Relaxed point defects in HfO2 (P21/c)

Each is one defect in a periodic cell, named by the atoms that it adds and removes. Nearby atoms may have rearranged, and its site needn't be the most stable one. Unless it was free, the lattice is the bulk crystal's, which may come from another functional.

One interstitial Co atom (CoHf24O48, charge +4, atomic moments summing to 2.9 μB), loosely relaxed in r2SCAN:
73
Lattice="5.9795 -5.1809 -5.2321 5.9795 5.1809 -5.2321 3.3849 0 10.4436" pbc="T T T"
O 8.457 0.89 -7.007
Hf 10.12 -0.237 -6.71
O 8.987 -1.784 -6.024
O 10.86 1.238 -5.321
O 6.232 -1.239 -5.151
O 11.331 -1.287 -5.123
O 6.296 3.996 -5.12
O 8.057 -3.6 -4.433
O 8.104 1.784 -4.448
Hf 9.846 -2.36 -4.121
Hf 9.893 2.677 -4.143
Hf 6.972 0.235 -3.762
Hf 12.038 0.178 -3.7
Hf 6.561 -4.938 -3.548
O 8.635 -0.889 -3.466
O 5.356 1.33 -2.757
O 5.185 -3.796 -2.653
O 10.453 1.299 -2.73
O 5.928 -1.388 -2.588
O 10.938 -1.35 -2.505
O 5.756 3.849 -2.483
O 7.601 -4.353 -1.859
O 7.619 0.838 -1.835
O 12.762 0.878 -1.824
Hf 4.553 -0.246 -1.694
Hf 14.452 -0.206 -1.551
O 2.502 0.779 -1.593
Hf 9.354 -0.228 -1.524
Hf 6.501 -2.824 -1.055
Hf 6.495 2.384 -1.093
O 8.187 3.459 -0.902
O 8.203 -1.752 -0.821
O 3.055 -1.58 -0.806
O 4.811 1.181 -0.119
O 9.983 1.257 -0.138
Co 2.571 0.002 -0.004
O 5.41 -1.298 0.054
O 10.493 -1.257 0.11
O 7.226 -3.496 0.789
O 7.157 1.734 0.772
O 12.274 1.75 0.792
Hf 8.919 -2.366 1.078
Hf 8.907 2.784 1.054
Hf 6.025 0.204 1.522
Hf 11.121 0.227 1.496
O 2.632 -0.778 1.584
O 7.715 -0.879 1.795
O 12.856 -0.84 1.808
O 7.769 4.3 1.799
O 9.648 -3.844 2.519
O 4.417 1.326 2.495
O 9.538 1.349 2.476
O 4.849 -1.338 2.684
O 10.024 -1.3 2.701
O 10.08 3.855 2.709
O 6.728 0.879 3.405
Hf 3.395 -0.159 3.725
Hf 8.439 -0.179 3.671
Hf 5.578 -2.817 4.125
Hf 10.584 -2.677 4.114
Hf 5.589 2.395 4.15
Hf 10.63 2.36 4.093
O 7.271 -1.687 4.414
O 7.338 3.446 4.431
O 9.088 -3.885 5.149
O 4.024 1.245 5.115
O 9.145 1.285 5.094
O 4.493 -1.246 5.321
O 6.311 1.719 6.104
Hf 7.998 -2.358 6.258
Hf 8.001 2.797 6.297
Hf 5.122 0.158 6.71
O 6.896 -0.83 7.063

One interstitial Na atom (Hf24NaO48, charge -1), loosely relaxed in r2SCAN:
73
Lattice="5.9795 -5.1809 -5.2321 5.9795 5.1809 -5.2321 3.3849 0 10.4436" pbc="T T T"
O 8.446 0.826 -7.033
Hf 10.174 -0.225 -6.743
Hf 7.299 -2.799 -6.34
Hf 7.336 2.379 -6.308
O 9.024 -1.751 -6.036
O 10.825 1.243 -5.324
O 6.232 -1.245 -5.209
O 11.342 -1.248 -5.113
O 6.219 3.941 -5.092
O 7.989 -3.376 -4.367
O 8.076 1.727 -4.448
Hf 9.775 2.749 -4.151
Hf 9.769 -2.306 -4.123
Hf 6.856 0.233 -3.722
Hf 12.006 0.224 -3.703
Hf 6.739 -4.937 -3.594
O 8.687 -0.765 -3.465
O 5.193 -3.917 -2.695
O 6.104 -1.406 -2.705
O 10.44 1.339 -2.718
O 5.263 1.363 -2.722
O 10.929 -1.341 -2.499
O 5.788 3.843 -2.487
O 7.567 -4.328 -1.779
Hf 4.444 -0.377 -1.792
O 2.514 0.834 -1.81
O 7.596 0.866 -1.811
O 12.74 0.862 -1.811
Hf 9.327 -0.211 -1.538
Hf 14.459 -0.227 -1.538
Hf 6.373 -2.769 -1.105
Hf 6.425 2.361 -1.085
O 3.037 -1.737 -0.799
O 8.15 -1.701 -0.818
O 8.152 3.458 -0.787
O 4.901 1.245 -0.129
O 9.982 1.26 -0.131
O 10.476 -1.256 0.093
O 5.375 -1.245 0.109
Na 3.047 0.178 0.182
O 7.171 -3.452 0.808
O 7.197 1.724 0.809
O 12.303 1.712 0.783
Hf 8.888 -2.374 1.053
Hf 8.914 2.803 1.08
Hf 6.021 0.224 1.511
Hf 11.127 0.212 1.502
O 7.731 -0.863 1.784
O 12.839 -0.883 1.796
O 7.738 4.309 1.806
O 2.55 -0.917 1.867
O 9.541 -3.847 2.487
O 4.402 1.329 2.467
O 9.551 1.324 2.47
O 4.909 -1.325 2.72
O 10.043 -1.35 2.678
O 10.053 3.841 2.717
O 6.742 0.87 3.405
Hf 3.327 -0.227 3.707
Hf 8.48 -0.219 3.674
Hf 5.585 -2.798 4.134
Hf 5.577 2.365 4.135
O 7.294 -1.728 4.376
O 7.294 3.458 4.405
O 9.114 -3.933 5.111
O 4 1.257 5.103
O 9.109 1.261 5.082
O 4.497 -1.255 5.339
O 6.321 1.717 6.011
Hf 8.079 -2.404 6.28
Hf 8.048 2.798 6.298
Hf 5.152 0.223 6.766
O 6.907 -0.852 6.918

One interstitial Na atom (Hf24NaO48, atomic moments summing to 0.8 μB), loosely relaxed in r2SCAN:
73
Lattice="5.9795 -5.1809 -5.2321 5.9795 5.1809 -5.2321 3.3849 0 10.4436" pbc="T T T"
O 8.454 0.842 -7.035
Hf 10.164 -0.221 -6.736
Hf 7.298 -2.797 -6.338
Hf 7.332 2.385 -6.319
O 9.024 -1.749 -6.034
O 10.833 1.245 -5.325
O 6.232 -1.242 -5.193
O 11.337 -1.253 -5.108
O 6.221 3.942 -5.094
O 8.073 1.725 -4.448
O 7.962 -3.375 -4.349
Hf 9.772 -2.311 -4.123
Hf 9.785 2.747 -4.144
Hf 6.887 0.225 -3.75
Hf 12.008 0.215 -3.703
Hf 6.737 -4.96 -3.597
O 8.663 -0.789 -3.46
O 5.318 1.342 -2.765
O 5.228 -3.873 -2.702
O 6.002 -1.377 -2.651
O 10.435 1.328 -2.724
O 10.917 -1.345 -2.499
O 5.762 3.844 -2.477
O 7.571 -4.336 -1.775
Hf 4.407 -0.327 -1.756
O 2.527 0.843 -1.804
O 7.605 0.866 -1.821
O 12.736 0.858 -1.813
Hf 9.33 -0.209 -1.531
Hf 14.453 -0.224 -1.541
Hf 6.408 -2.787 -1.084
Hf 6.439 2.363 -1.084
O 3.056 -1.728 -0.81
O 8.161 -1.718 -0.826
O 8.156 3.453 -0.791
O 4.892 1.241 -0.148
O 9.984 1.259 -0.132
O 5.371 -1.252 0.101
O 10.478 -1.257 0.095
Na 3.037 0.187 0.214
O 7.177 -3.451 0.809
O 7.189 1.726 0.803
O 12.3 1.723 0.783
Hf 8.901 -2.375 1.062
Hf 8.914 2.803 1.079
Hf 6.028 0.218 1.508
Hf 11.127 0.213 1.5
O 7.738 -0.861 1.779
O 12.843 -0.87 1.791
O 7.74 4.308 1.805
O 2.535 -0.931 1.87
O 9.553 -3.848 2.489
O 4.4 1.319 2.456
O 9.554 1.33 2.47
O 4.907 -1.333 2.713
O 10.047 -1.344 2.687
O 10.055 3.847 2.717
O 6.739 0.865 3.402
Hf 3.334 -0.232 3.709
Hf 8.482 -0.21 3.668
Hf 5.582 -2.802 4.128
Hf 5.575 2.364 4.131
O 7.304 -1.734 4.371
O 7.297 3.451 4.405
O 9.107 -3.932 5.11
O 4.002 1.254 5.102
O 9.123 1.267 5.077
O 4.499 -1.255 5.336
O 6.318 1.719 6.017
Hf 8.065 -2.399 6.251
Hf 8.033 2.801 6.29
Hf 5.147 0.22 6.758
O 6.903 -0.865 6.939

One interstitial Na atom (Hf48NaO96, charge +1), relaxed in r2SCAN:
145
Lattice="-4.2497 10.3618 -5.2184 -4.2497 -10.3618 -5.2184 -6.8444 0 10.4574" pbc="T T T"
Hf -7.623 0.146 -8.918
Na -6.896 2.792 -8.113
O -8.693 -1.345 -7.711
O -6.854 -4.315 -7.019
O -6.895 0.884 -7.001
Hf -10.277 -0.242 -6.739
Hf -8.033 -2.817 -6.293
Hf -8.182 2.333 -6.097
O -6.327 -1.713 -6.011
O -6.356 3.451 -6.042
O -4.468 -9.116 -5.311
O -4.483 -3.924 -5.335
O -9.672 1.208 -5.26
O -4.498 1.266 -5.34
O -4.49 6.432 -5.337
O -9.118 -1.271 -5.092
O -7.288 -3.468 -4.409
O -7.315 1.702 -4.353
O -7.292 6.888 -4.412
Hf -5.606 -7.556 -4.11
Hf -10.689 -2.382 -4.121
Hf -5.581 -2.366 -4.127
Hf -5.568 2.809 -4.137
Hf -5.586 7.971 -4.132
Hf -8.474 -4.962 -3.682
Hf -3.349 -4.881 -3.718
Hf -3.352 0.22 -3.694
Hf -8.469 5.396 -3.667
Hf -3.345 5.394 -3.692
Hf -8.488 0.168 -3.639
O -6.757 -6.051 -3.395
O -11.86 -0.873 -3.402
O -6.755 -0.884 -3.392
O -6.753 4.302 -3.411
O -4.916 -9.022 -2.69
O -10.036 -3.846 -2.711
O -4.92 -3.841 -2.722
O -10.034 1.333 -2.692
O -4.925 1.335 -2.725
O -4.917 6.507 -2.724
O -9.554 -1.341 -2.472
O -4.433 -1.334 -2.486
O -9.562 3.848 -2.471
O -4.433 3.841 -2.497
O -4.46 -6.521 -2.428
O -7.728 -4.311 -1.791
O -2.598 -4.307 -1.821
O -7.72 0.843 -1.775
O -12.827 0.87 -1.81
O -2.609 0.875 -1.799
O -7.722 6.046 -1.792
Hf -6.022 -5.4 -1.504
Hf -11.126 -0.222 -1.51
Hf -5.995 -0.228 -1.507
Hf -5.997 4.963 -1.52
Hf -8.899 -2.813 -1.061
Hf -3.786 -2.811 -1.078
Hf -8.86 2.37 -1.093
Hf -3.786 2.373 -1.081
Hf -8.905 7.551 -1.073
O -7.181 -6.913 -0.775
O -12.305 -1.711 -0.778
O -7.178 -1.73 -0.789
O -2.071 -1.723 -0.801
O -7.156 3.45 -0.804
O -2.052 3.456 -0.785
O -7.185 8.629 -0.796
O -10.473 -3.921 -0.096
O -5.348 -3.943 -0.103
O -10.432 1.261 -0.115
O -5.347 1.25 -0.108
O -10.473 6.443 -0.093
O -5.355 6.431 -0.108
O -9.988 -6.436 0.142
O -9.99 -1.252 0.136
O -4.866 -1.267 0.127
O -9.926 3.945 0.106
O -4.858 3.923 0.125
O -4.9 -6.464 0.18
O -8.183 -8.635 0.831
O -13.272 -3.465 0.823
O -8.161 -3.46 0.826
O -13.177 1.629 0.758
O -8.154 1.733 0.823
O -3.045 1.712 0.814
O -8.155 6.906 0.816
Hf -11.403 2.808 1.007
Hf -11.555 -2.373 1.107
Hf -6.441 -2.376 1.097
Hf -6.432 2.809 1.1
Hf -6.495 -7.552 1.152
Hf -9.351 -4.954 1.548
Hf -9.319 0.212 1.543
Hf -4.225 0.209 1.535
Hf -9.315 5.413 1.549
O -12.634 4.393 1.739
O -7.632 -6.031 1.828
O -12.752 -0.893 1.848
O -7.61 -0.87 1.816
O -2.504 -0.88 1.813
O -7.602 4.318 1.818
O -10.909 -3.839 2.517
O -5.789 -3.846 2.51
O -5.785 1.334 2.505
O -10.906 1.351 2.497
O -10.892 6.528 2.519
O -10.427 -1.317 2.744
O -5.302 -1.337 2.739
O -10.394 3.847 2.727
O -5.298 3.845 2.744
O -10.417 9.034 2.748
O -10.418 -6.513 2.767
O -8.598 -4.3 3.442
O -8.591 0.871 3.429
O -3.477 0.865 3.428
O -8.58 6.056 3.431
Hf -11.986 -5.404 3.724
Hf -6.873 -5.374 3.706
Hf -12.006 -0.206 3.721
Hf -6.869 -0.213 3.708
Hf -11.967 4.982 3.708
Hf -6.867 4.962 3.715
Hf -9.749 -8.008 4.148
Hf -9.767 -2.78 4.14
Hf -9.759 2.374 4.148
Hf -4.655 2.372 4.15
Hf -9.761 7.552 4.151
O -8.012 -6.917 4.404
O -8.044 -1.71 4.428
O -8.049 3.464 4.435
O -6.227 1.254 5.118
O -5.73 -1.257 5.348
O -10.864 3.927 5.344
O -10.812 -6.461 5.426
O -10.861 -1.246 5.356
O -10.859 9.083 5.354
O -9.032 -3.407 6.041
O -9.027 1.724 6.042
Hf -7.294 -2.358 6.323
Hf -7.306 2.805 6.324
Hf -5.089 0.21 6.759
O -8.475 -0.858 7.045
O -8.477 4.306 7.053
O -6.651 1.336 7.738
Hf -7.743 -0.214 8.935

One interstitial C atom (CHf24O48, charge +4), loosely relaxed in r2SCAN:
73
Lattice="5.9795 -5.1809 -5.2321 5.9795 5.1809 -5.2321 3.3849 0 10.4436" pbc="T T T"
O 8.374 0.741 -6.95
Hf 10.094 -0.26 -6.715
Hf 7.341 2.395 -6.337
O 9.024 -1.872 -6.052
O 10.898 1.205 -5.324
O 11.365 -1.273 -5.121
O 6.222 -1.246 -5.146
O 6.197 3.939 -5.109
O 8.067 -3.534 -4.381
O 8.034 1.877 -4.347
Hf 9.879 2.664 -4.274
Hf 9.929 -2.288 -4.096
Hf 6.918 0.247 -3.727
Hf 12.069 0.202 -3.698
Hf 6.467 -5.018 -3.586
O 8.643 -0.858 -3.502
O 10.479 1.307 -2.759
O 5.157 -3.838 -2.672
O 5.307 1.286 -2.707
O 5.889 -1.399 -2.574
O 10.965 -1.322 -2.504
O 5.741 3.806 -2.489
O 7.581 -4.425 -1.945
O 7.615 0.814 -1.819
O 12.804 0.911 -1.83
Hf 4.462 -0.35 -1.548
Hf 9.355 -0.209 -1.544
Hf 14.469 -0.237 -1.531
Hf 6.518 -2.855 -1.098
Hf 6.477 2.342 -1.09
O 3.24 -1.952 -0.985
O 2.502 0.579 -1.025
O 8.225 -1.784 -0.858
O 8.176 3.458 -0.92
O 9.991 1.259 -0.162
O 4.883 1.201 -0.082
O 5.474 -1.309 0.062
O 10.478 -1.253 0.112
C 2.54 0.551 0.258
O 7.265 -3.515 0.747
O 7.185 1.727 0.789
O 12.245 1.777 0.806
O 2.74 -0.446 1.038
Hf 8.903 2.769 1.047
Hf 8.916 -2.356 1.072
Hf 6.01 0.208 1.527
Hf 11.124 0.222 1.501
O 7.694 -0.892 1.797
O 12.874 -0.828 1.783
O 7.804 4.308 1.807
O 4.399 1.366 2.511
O 9.543 1.364 2.473
O 9.762 -3.843 2.552
O 4.72 -1.318 2.625
O 9.994 -1.293 2.693
O 10.117 3.871 2.721
O 6.7 0.867 3.416
Hf 3.384 -0.146 3.744
Hf 8.434 -0.147 3.675
Hf 5.565 -2.813 4.093
Hf 10.553 -2.615 4.114
Hf 5.579 2.405 4.162
O 7.254 -1.666 4.431
O 7.301 3.437 4.418
O 3.994 1.23 5.12
O 9.137 1.266 5.115
O 9.107 -3.879 5.166
O 4.49 -1.252 5.285
O 6.266 1.725 6.114
Hf 7.95 -2.325 6.29
Hf 7.997 2.736 6.296
Hf 5.094 0.123 6.656
O 6.868 -0.755 7.091

One interstitial C atom (CHf48O96, charge +2), loosely relaxed in r2SCAN:
145
Lattice="-4.2497 10.3618 -5.2184 -4.2497 -10.3618 -5.2184 -6.8444 0 10.4574" pbc="T T T"
Hf -7.614 0.211 -8.91
O -8.687 -1.325 -7.712
O -6.851 -4.31 -7.013
O -6.868 0.859 -7.019
Hf -10.258 -0.207 -6.73
Hf -8.045 -2.806 -6.303
Hf -8.039 2.36 -6.285
O -6.32 3.493 -6.106
O -6.312 -1.72 -6.029
O -4.495 1.251 -5.356
O -4.492 -9.122 -5.326
O -4.434 -3.894 -5.282
O -9.611 1.259 -5.321
O -4.497 6.434 -5.332
O -9.1 -1.251 -5.1
O -7.296 -3.459 -4.409
O -7.286 1.73 -4.431
O -7.282 6.875 -4.432
Hf -5.623 -7.6 -4.144
Hf -10.666 -2.374 -4.126
Hf -5.626 -2.322 -4.133
Hf -5.573 2.806 -4.143
Hf -5.587 7.996 -4.117
Hf -8.475 -4.973 -3.696
Hf -8.487 0.236 -3.693
Hf -3.351 0.202 -3.696
Hf -8.485 5.38 -3.679
Hf -3.346 5.39 -3.675
Hf -3.681 -4.989 -3.595
O -6.735 -6.047 -3.405
O -11.854 -0.868 -3.409
O -6.762 -0.838 -3.417
O -6.745 4.301 -3.426
O -4.924 -9.018 -2.715
O -10.043 -3.855 -2.721
O -5.034 -3.817 -2.687
O -10.049 1.334 -2.708
O -4.917 1.332 -2.742
O -4.91 6.517 -2.725
O -4.465 -6.504 -2.467
O -9.545 -1.334 -2.493
O -4.448 -1.339 -2.492
O -4.434 3.839 -2.499
O -9.554 3.855 -2.469
O -2.637 -4.312 -1.906
O -7.76 -4.33 -1.789
O -12.874 0.807 -1.754
O -7.722 0.884 -1.81
O -2.602 0.854 -1.819
O -7.696 6.052 -1.817
Hf -6.094 -5.415 -1.456
Hf -11.12 -0.236 -1.532
Hf -6.02 -0.218 -1.517
Hf -5.995 4.956 -1.527
Hf -8.91 -2.807 -1.079
Hf -3.798 -2.792 -1.056
Hf -8.882 2.394 -1.097
Hf -3.798 2.36 -1.099
Hf -8.848 7.552 -1.109
O -12.226 3.278 -0.905
O -7.219 -6.912 -0.77
O -12.29 -1.748 -0.808
O -7.19 -1.719 -0.798
O -2.076 -1.727 -0.79
O -2.075 3.439 -0.813
O -7.174 3.462 -0.799
O -7.157 8.647 -0.793
O -10.484 -3.93 -0.107
O -5.361 -3.937 -0.102
O -10.454 1.236 -0.108
O -5.361 1.243 -0.116
O -5.345 6.43 -0.117
O -10.364 6.522 -0.106
O -10.011 -6.446 0.124
O -4.889 -6.449 0.131
O -9.991 -1.262 0.119
O -4.871 -1.273 0.125
O -9.97 3.92 0.145
O -4.862 3.912 0.119
O -8.169 -8.624 0.837
O -13.285 -3.466 0.817
O -8.163 -3.468 0.794
O -8.153 1.708 0.806
O -3.061 1.697 0.796
O -8.115 6.894 0.816
O -13.297 1.787 0.877
Hf -11.471 2.657 1.018
Hf -6.452 -7.536 1.133
Hf -11.568 -2.382 1.081
Hf -6.439 -2.403 1.096
Hf -6.435 2.796 1.088
Hf -9.337 -4.968 1.517
Hf -9.294 0.193 1.524
Hf -4.237 0.199 1.541
O -12.702 4.496 1.464
Hf -9.294 5.403 1.519
O -7.626 -6.029 1.827
O -12.728 -0.856 1.801
O -7.625 -0.913 1.844
O -2.512 -0.876 1.817
O -7.627 4.286 1.823
O -5.784 -3.851 2.508
O -10.934 -3.846 2.51
O -10.879 1.289 2.488
O -5.808 1.317 2.505
O -10.925 6.512 2.492
O -10.423 -1.346 2.717
O -5.307 -1.336 2.741
O -10.579 3.829 2.717
O -5.31 3.832 2.731
O -10.4 9.027 2.731
O -10.42 -6.519 2.757
O -8.61 -4.241 3.365
O -8.596 0.856 3.427
O -3.483 0.871 3.423
O -8.62 6.024 3.425
Hf -11.997 -5.412 3.711
Hf -12.002 -0.213 3.701
Hf -6.882 -0.224 3.709
Hf -6.875 4.954 3.705
Hf -6.931 -5.37 3.772
Hf -11.964 5.023 3.78
Hf -9.768 -8.005 4.137
Hf -9.811 -2.76 4.065
Hf -9.776 2.366 4.138
Hf -4.673 2.359 4.146
Hf -9.752 7.554 4.154
O -8.079 3.461 4.426
O -8.074 -1.742 4.499
O -6.234 1.253 5.113
O -10.854 9.093 5.347
O -10.886 -6.433 5.374
O -10.83 -1.277 5.351
O -5.708 -1.222 5.351
O -10.857 3.934 5.351
C -8.159 -5 5.735
O -8.83 -3.86 5.951
O -9.027 1.696 6.026
Hf -7.161 -2.297 6.325
Hf -7.314 2.794 6.314
Hf -5.056 0.244 6.766
O -8.509 -0.975 7.059
O -8.482 4.298 7.055
O -6.662 1.323 7.726
Hf -7.741 -0.23 8.936

One interstitial C atom (CHf48O96), loosely relaxed in r2SCAN:
145
Lattice="-4.2497 10.3618 -5.2184 -4.2497 -10.3618 -5.2184 -6.8444 0 10.4574" pbc="T T T"
Hf -7.603 0.201 -8.898
O -8.696 -1.331 -7.705
O -6.872 -4.308 -7.027
O -6.861 0.872 -7.021
Hf -10.251 -0.194 -6.736
Hf -8.042 -2.803 -6.3
Hf -8.043 2.389 -6.31
O -6.303 3.463 -6.066
O -6.326 -1.725 -6.023
O -4.498 -3.931 -5.362
O -4.527 -9.141 -5.322
O -9.606 1.27 -5.329
O -4.49 1.274 -5.345
O -4.494 6.433 -5.345
O -9.109 -1.244 -5.093
O -7.297 -3.461 -4.416
O -7.29 1.733 -4.422
O -7.291 6.887 -4.435
Hf -5.626 -7.558 -4.112
Hf -10.68 -2.358 -4.119
Hf -5.578 -2.373 -4.125
Hf -5.578 2.815 -4.145
Hf -5.592 7.99 -4.131
Hf -3.343 -4.973 -3.792
Hf -8.479 -4.955 -3.694
Hf -8.467 0.233 -3.693
Hf -3.361 0.228 -3.695
Hf -8.478 5.395 -3.682
Hf -3.357 5.404 -3.691
O -6.781 -6.062 -3.397
O -11.878 -0.861 -3.39
O -6.756 -0.868 -3.414
O -6.754 4.314 -3.419
O -4.923 -9.026 -2.721
O -10.04 -3.839 -2.718
O -4.951 -3.833 -2.732
O -10.043 1.346 -2.715
O -4.933 1.343 -2.734
O -4.929 6.523 -2.733
O -4.452 -6.51 -2.495
O -9.56 -1.322 -2.482
O -4.434 -1.327 -2.495
O -9.551 3.867 -2.47
O -4.448 3.852 -2.5
O -2.604 -4.357 -1.846
O -7.725 -4.298 -1.819
O -12.83 0.933 -1.794
O -7.723 0.877 -1.808
O -2.635 0.864 -1.793
O -7.708 6.072 -1.808
Hf -6.004 -5.386 -1.529
Hf -11.132 -0.217 -1.521
Hf -6.009 -0.221 -1.525
Hf -6.008 4.97 -1.525
Hf -8.898 -2.81 -1.084
Hf -3.784 -2.841 -1.121
Hf -8.894 2.393 -1.101
Hf -3.813 2.374 -1.088
Hf -8.864 7.587 -1.082
O -7.202 -6.861 -0.763
O -12.31 -1.706 -0.786
O -7.192 -1.706 -0.796
O -2.071 -1.75 -0.826
O -7.186 3.468 -0.802
O -2.119 3.461 -0.811
O -7.166 8.674 -0.781
O -10.475 -3.913 -0.112
O -5.354 -3.925 -0.117
O -5.38 1.25 -0.114
O -10.476 1.255 -0.11
O -5.358 6.446 -0.116
O -10.372 6.529 -0.096
O -9.995 -6.425 0.134
O -4.875 -6.432 0.126
O -9.988 -1.254 0.132
O -4.868 -1.267 0.114
O -9.982 3.883 0.122
O -4.886 3.928 0.122
O -8.152 -8.644 0.805
O -13.275 -3.46 0.812
O -8.132 -3.492 0.768
O -13.257 1.679 0.812
O -8.166 1.714 0.809
O -3.075 1.712 0.8
O -8.118 6.901 0.821
Hf -6.452 -7.522 1.122
Hf -11.552 -2.382 1.106
Hf -6.43 -2.383 1.082
Hf -11.458 2.678 1.123
Hf -6.449 2.81 1.092
Hf -9.325 -4.95 1.544
Hf -9.293 0.182 1.543
Hf -4.233 0.213 1.525
Hf -9.335 5.409 1.516
O -12.712 4.24 1.72
O -12.733 -0.888 1.837
O -7.603 -0.889 1.825
O -2.508 -0.869 1.806
O -7.63 4.308 1.815
O -7.664 -6.099 1.922
O -10.911 -3.86 2.501
O -5.779 -3.828 2.507
O -10.876 1.293 2.518
O -5.791 1.342 2.502
O -10.928 6.495 2.487
O -10.415 -1.342 2.749
O -5.293 -1.319 2.733
O -10.436 3.824 2.73
O -5.317 3.855 2.737
O -10.425 9.023 2.745
O -10.436 -6.525 2.76
O -8.544 -4.161 3.334
O -8.576 0.875 3.429
O -3.47 0.892 3.411
O -8.607 6.054 3.412
Hf -12.008 -5.406 3.716
Hf -11.997 -0.228 3.727
Hf -6.853 -0.206 3.718
Hf -11.964 4.99 3.73
Hf -6.876 4.974 3.703
Hf -6.888 -5.284 3.796
Hf -4.647 2.388 4.147
Hf -9.768 7.561 4.147
Hf -9.892 -8.048 4.159
Hf -9.763 -2.781 4.172
Hf -9.753 2.372 4.161
O -8.037 -1.693 4.441
O -8.054 3.477 4.433
O -8.265 -6.79 4.584
O -6.224 1.283 5.119
O -5.72 -1.213 5.344
O -10.851 3.939 5.349
O -10.964 -6.502 5.357
C -8.411 -5.577 5.425
O -10.882 -1.224 5.352
O -10.859 9.092 5.359
O -9.031 1.74 6.045
O -9.134 -3.235 6.153
Hf -7.324 -2.348 6.322
Hf -7.307 2.821 6.32
Hf -5.085 0.237 6.753
O -8.453 -0.795 7.03
O -8.491 4.314 7.039
O -6.676 1.328 7.736
Hf -7.771 -0.237 8.928

One interstitial C atom (CHf48O96, charge +1, atomic moments summing to 0.7 μB), loosely relaxed in r2SCAN:
145
Lattice="-4.2497 10.3618 -5.2184 -4.2497 -10.3618 -5.2184 -6.8444 0 10.4574" pbc="T T T"
Hf -7.489 0.175 -9.019
O -8.689 -1.346 -7.721
O -6.848 -4.283 -7.052
O -6.828 0.845 -7.057
Hf -10.23 -0.211 -6.762
Hf -8.017 2.333 -6.353
Hf -8.033 -2.791 -6.31
O -6.307 3.435 -6.052
O -6.322 -1.715 -5.982
O -4.5 -9.108 -5.363
O -4.485 -3.927 -5.337
O -9.591 1.257 -5.345
O -4.467 1.254 -5.338
O -4.519 6.396 -5.342
O -9.113 -1.255 -5.104
O -7.286 -3.472 -4.411
O -7.264 1.707 -4.445
O -7.316 6.887 -4.421
Hf -5.576 -7.587 -4.119
Hf -10.679 -2.382 -4.143
Hf -5.571 -2.38 -4.128
Hf -5.561 2.805 -4.142
Hf -5.614 7.983 -4.107
Hf -8.456 -4.971 -3.694
Hf -3.352 -4.956 -3.691
Hf -8.417 0.219 -3.731
Hf -3.351 0.219 -3.697
Hf -8.467 5.382 -3.702
Hf -3.345 5.393 -3.706
O -6.748 -6.073 -3.403
O -11.829 -0.866 -3.356
O -6.734 -0.867 -3.408
O -6.746 4.297 -3.419
O -4.911 -9.048 -2.749
O -4.928 -3.857 -2.722
O -10.026 -3.849 -2.724
O -10.014 1.325 -2.733
O -4.919 1.337 -2.725
O -4.917 6.502 -2.736
O -4.423 -6.525 -2.506
O -9.478 -1.353 -2.498
O -4.437 -1.337 -2.491
O -9.546 3.835 -2.498
O -4.423 3.849 -2.498
O -7.715 -4.338 -1.794
O -2.621 -4.323 -1.806
O -7.723 0.874 -1.808
O -2.601 0.88 -1.814
O -7.715 6.047 -1.812
Hf -10.89 -0.174 -1.558
O -12.883 0.668 -1.579
Hf -5.99 -5.423 -1.522
Hf -6 -0.216 -1.516
Hf -5.988 4.974 -1.534
Hf -8.865 -2.849 -1.089
Hf -3.802 -2.815 -1.086
Hf -8.854 2.407 -1.073
Hf -3.785 2.374 -1.083
Hf -8.883 7.545 -1.092
O -7.188 -6.916 -0.784
O -7.185 -1.722 -0.798
O -2.108 -1.721 -0.812
O -12.51 -1.472 -0.786
O -7.162 3.479 -0.787
O -2.068 3.461 -0.802
O -7.18 8.651 -0.793
C -13.013 -0.177 -0.44
O -10.485 -3.908 -0.118
O -5.374 -3.937 -0.115
O -10.41 1.287 -0.121
O -5.357 1.26 -0.111
O -10.464 6.447 -0.107
O -5.349 6.442 -0.122
O -9.983 -6.435 0.138
O -4.861 -6.449 0.105
O -10.045 -1.268 0.094
O -4.882 -1.259 0.124
O -9.98 3.946 0.113
O -4.858 3.927 0.122
O -13.246 -3.478 0.749
O -8.168 -3.46 0.814
O -8.137 1.728 0.82
O -3.045 1.712 0.807
O -8.148 6.901 0.798
O -8.164 -8.657 0.888
O -13.361 1.935 0.926
Hf -6.428 -7.554 1.075
Hf -6.434 -2.38 1.091
Hf -11.553 2.819 1.101
Hf -6.424 2.814 1.103
Hf -11.521 -2.427 1.153
Hf -9.316 -4.975 1.537
Hf -9.325 0.225 1.535
Hf -4.224 0.217 1.533
Hf -9.327 5.405 1.526
O -7.6 -6.042 1.8
O -7.62 -0.875 1.804
O -2.527 -0.879 1.817
O -7.618 4.318 1.821
O -12.688 4.379 1.779
O -12.735 -1.018 1.926
O -5.786 -3.858 2.498
O -10.895 -3.847 2.514
O -10.906 1.323 2.481
O -5.787 1.333 2.505
O -10.915 6.506 2.506
O -10.426 -6.49 2.75
O -10.385 -1.343 2.738
O -5.313 -1.341 2.733
O -10.409 3.844 2.735
O -5.306 3.841 2.746
O -10.426 9.014 2.733
O -8.589 -4.33 3.437
O -8.588 0.873 3.412
O -3.475 0.871 3.431
O -8.569 6.124 3.403
Hf -12.012 -5.391 3.715
Hf -6.857 -5.398 3.697
Hf -11.98 -0.236 3.731
Hf -6.874 -0.215 3.691
Hf -12.007 4.937 3.698
Hf -6.877 4.969 3.7
Hf -9.76 2.374 4.146
Hf -9.889 7.489 4.133
Hf -9.826 -7.887 4.204
Hf -9.755 -2.809 4.158
Hf -4.651 2.365 4.151
O -8.016 -6.967 4.365
O -8.036 -1.722 4.425
O -8.045 3.472 4.432
O -6.212 1.243 5.113
O -10.859 -6.428 5.341
O -5.725 -1.258 5.342
O -10.84 3.914 5.349
O -10.837 -1.263 5.356
O -10.953 9.019 5.354
O -9.029 -3.443 6.047
O -8.999 1.713 6.035
Hf -7.314 -2.376 6.309
Hf -7.294 2.802 6.322
Hf -5.094 0.157 6.719
O -8.467 -0.858 7.035
O -8.475 4.306 7.039
O -6.551 1.342 7.737
Hf -7.759 -0.23 8.942
